Relaxed crystal structures

NiFeSe4 (P2/m), relaxed in r2SCAN:
{"group": "P2/m", "cell": {"a": 4.875, "b": 3.668, "c": 5.916, "beta": 90.28}, "sites": [["Fe", "1a", 0, 0, 0], ["Ni", "1h", 0.5, 0.5, 0.5], ["Se", "2m", 0.1958, 0, 0.3697], ["Se", "2n", 0.7108, 0.5, 0.1174]]}

NiCoSe4 (P2/m), relaxed in r2SCAN:
{"group": "P2/m", "cell": {"a": 4.916, "b": 3.714, "c": 5.929, "beta": 90.47}, "sites": [["Co", "1a", 0, 0, 0], ["Ni", "1h", 0.5, 0.5, 0.5], ["Se", "2m", 0.1947, 0, 0.3732], ["Se", "2n", 0.7033, 0.5, 0.1169]]}

NiRhSe4 (P21/c), relaxed in r2SCAN:
{"group": "P2_1/c", "cell": {"a": 6.032, "b": 6.012, "c": 6.022, "beta": 89.46}, "sites": [["Rh", "2a", 0, 0, 0], ["Ni", "2d", 0.5, 0, 0.5], ["Se", "4e", 0.3837, 0.382, 0.3833], ["Se", "4e", 0.1191, 0.619, 0.8792]]}

NiRhSe4 (Pca21), relaxed in r2SCAN:
{"group": "Pca2_1", "cell": {"a": 6.016, "b": 12.057, "c": 6.036}, "sites": [["Rh", "4a", 0.0006, 0.1237, 0.5], ["Ni", "4a", 0.001, 0.3764, -0.0027], ["Se", "4a", 0.3841, 0.0669, 0.3834], ["Se", "4a", 0.6238, 0.187, 0.6241], ["Se", "4a", 0.118, 0.3178, 0.6131], ["Se", "4a", 0.6165, 0.4331, 0.8799]]}

NiRhSe4 (P2/m), relaxed in r2SCAN:
{"group": "P2/m", "cell": {"a": 4.959, "b": 3.774, "c": 6.043, "beta": 90.69}, "sites": [["Rh", "1a", 0, 0, 0], ["Ni", "1h", 0.5, 0.5, 0.5], ["Se", "2m", 0.2036, 0, 0.3802], ["Se", "2n", 0.7028, 0.5, 0.1228]]}

NiRhTe4 (P21/c), relaxed in r2SCAN:
{"group": "P2_1/c", "cell": {"a": 6.484, "b": 6.478, "c": 6.474, "beta": 89.39}, "sites": [["Rh", "2a", 0, 0, 0], ["Ni", "2d", 0.5, 0, 0.5], ["Te", "4e", 0.3725, 0.3699, 0.3714], ["Te", "4e", 0.1302, 0.629, 0.8692]]}

NiCoSe4 (P21/c), relaxed in PBEsol:
{"group": "P2_1/c", "cell": {"a": 5.788, "b": 5.784, "c": 5.776, "beta": 89.32}, "sites": [["Co", "2a", 0, 0, 0], ["Ni", "2d", 0.5, 0, 0.5], ["Se", "4e", 0.3687, 0.3756, 0.3767], ["Se", "4e", 0.1224, 0.6306, 0.8686]]}

NiCoSe4 (P2/m), relaxed in r2SCAN:
{"group": "P2/m", "cell": {"a": 5.109, "b": 3.537, "c": 6.113, "beta": 92.07}, "sites": [["Ni", "1a", 0, 0, 0], ["Co", "1f", 0, 0.5, 0.5], ["Se", "2m", 0.2417, 0, 0.3476], ["Se", "2n", 0.2327, 0.5, 0.8386]]}

NiCoSe4 (Pnma), relaxed in r2SCAN:
{"group": "Pnma", "cell": {"a": 19.916, "b": 3.545, "c": 6.328}, "sites": [["Co", "4c", 0.0711, 0.25, 0.6034], ["Ni", "4c", 0.3036, 0.25, 0.5044], ["Se", "4c", 0.3659, 0.25, 0.9619], ["Se", "4c", 1.0022, 0.25, 0.2934], ["Se", "4c", 0.121, 0.25, 0.9394], ["Se", "4c", 0.2589, 0.25, 0.1532]]}

CoSe2 (Pnma), no spin, relaxed in r2SCAN:
{"group": "Pnma", "cell": {"a": 20.295, "b": 3.555, "c": 5.789}, "sites": [["Co", "4c", 0.0743, 0.25, 0.5797], ["Co", "4c", 0.3063, 0.25, 0.5642], ["Se", "4c", 0.3618, 0.25, 0.9357], ["Se", "4c", 0.9949, 0.25, 0.2807], ["Se", "4c", 0.1221, 0.25, 0.9516], ["Se", "4c", 0.2608, 0.25, 0.1942]]}

NiCoSe4 (Pca21), relaxed in r2SCAN:
{"group": "Pca2_1", "cell": {"a": 5.97, "b": 11.878, "c": 5.965}, "sites": [["Co", "4a", -0.0005, 0.1236, 0.5], ["Ni", "4a", -0.0014, 0.3726, -0.0014], ["Se", "4a", 0.3823, 0.0651, 0.3836], ["Se", "4a", 0.6184, 0.1791, 0.6199], ["Se", "4a", 0.1132, 0.3125, 0.6115], ["Se", "4a", 0.6163, 0.4322, 0.8845]]}
